Relaxed crystal structures

Cs3AsCl6 (Fm-3m), relaxed in r2SCAN+rVV10:
{"group": "Fm-3m", "cell": {"a": 11.304}, "sites": [["Cs", "8c", 0.25, 0.25, 0.25], ["Cs", "4b", 0.5, 0.5, 0.5], ["As", "4a", 0, 0, 0], ["Cl", "24e", 0.2198, 0, 0]]}

CsAlAsBr7 (P3m1), relaxed in r2SCAN+rVV10:
{"group": "P3m1", "cell": {"a": 7.656, "c": 6.782}, "sites": [["Cs", "1a", 0, 0, 0.98], ["Al", "1b", "1/3", "2/3", 0.1627], ["As", "1c", "2/3", "1/3", 0.6786], ["Br", "1b", "1/3", "2/3", 0.4968], ["Br", "3d", 0.4969, 0.5031, 0.0398], ["Br", "3d", 0.8265, 0.1735, 0.5228]]}

Cs2AsBrCl4 (I4mm), relaxed in r2SCAN+rVV10:
{"group": "I4mm", "cell": {"a": 7.662, "c": 9.295}, "sites": [["Cs", "4b", 0, 0.5, 0.25], ["As", "2a", 0, 0, 0.0084], ["Br", "2a", 0, 0, 0.2628], ["Cl", "8c", 0.2308, 0.2308, 0.0002]]}

Cs2AsBrCl4 (Cm), relaxed in r2SCAN+rVV10:
{"group": "Cm", "cell": {"a": 10.637, "b": 10.989, "c": 7.15, "beta": 138.96}, "sites": [["Cs", "4b", 0.5, 0.2529, 0.5], ["As", "2a", 0.0075, 0, 0.015], ["Cl", "2a", 0.2438, 0, 0.4851], ["Br", "2a", 0.258, 0, 0.011], ["Cl", "2a", 0.7644, 0, -0.0066], ["Cl", "4b", 0.9997, 0.2276, -0.0008]]}

Cs3AsCl6 (R-3c), relaxed in r2SCAN+rVV10:
{"group": "R-3c", "cell": {"a": 12.603, "c": 15.939}, "sites": [["Cs", "18e", 0.3535, 0, 0.25], ["As", "6b", 0, 0, 0], ["Cl", "36f", 0.0131, 0.1685, 0.408]]}

Cs3AsBr3Cl3 (R3c), relaxed in r2SCAN+rVV10:
{"group": "R3c", "cell": {"a": 12.941, "c": 16.265}, "sites": [["Cs", "18b", 0.358, -0.0032, 0.25], ["As", "6a", 0, 0, 0.0026], ["Cl", "18b", 0.1646, 0.0149, 0.0897], ["Br", "18b", 0.825, 0.9831, 0.9027]]}

Cs3AsCl6 (R-3c), relaxed in r2SCAN:
{"group": "R-3c", "cell": {"a": 12.689, "c": 16.426}, "sites": [["Cs", "18e", 0.3509, 0, 0.25], ["As", "6b", 0, 0, 0], ["Cl", "36f", 0.0121, 0.168, 0.4112]]}

Cs2AsCl5 (Cmcm), relaxed in r2SCAN+rVV10:
{"group": "Cmcm", "cell": {"a": 10.566, "b": 14.125, "c": 7.291}, "sites": [["Cs", "8g", 0.2339, 0.1263, 0.25], ["As", "4c", 0, 0.8608, 0.25], ["Cl", "4a", 0, 0, 0], ["Cl", "8f", 0, 0.2546, 0.5184], ["Cl", "8g", 0.2371, 0.8714, 0.25]]}
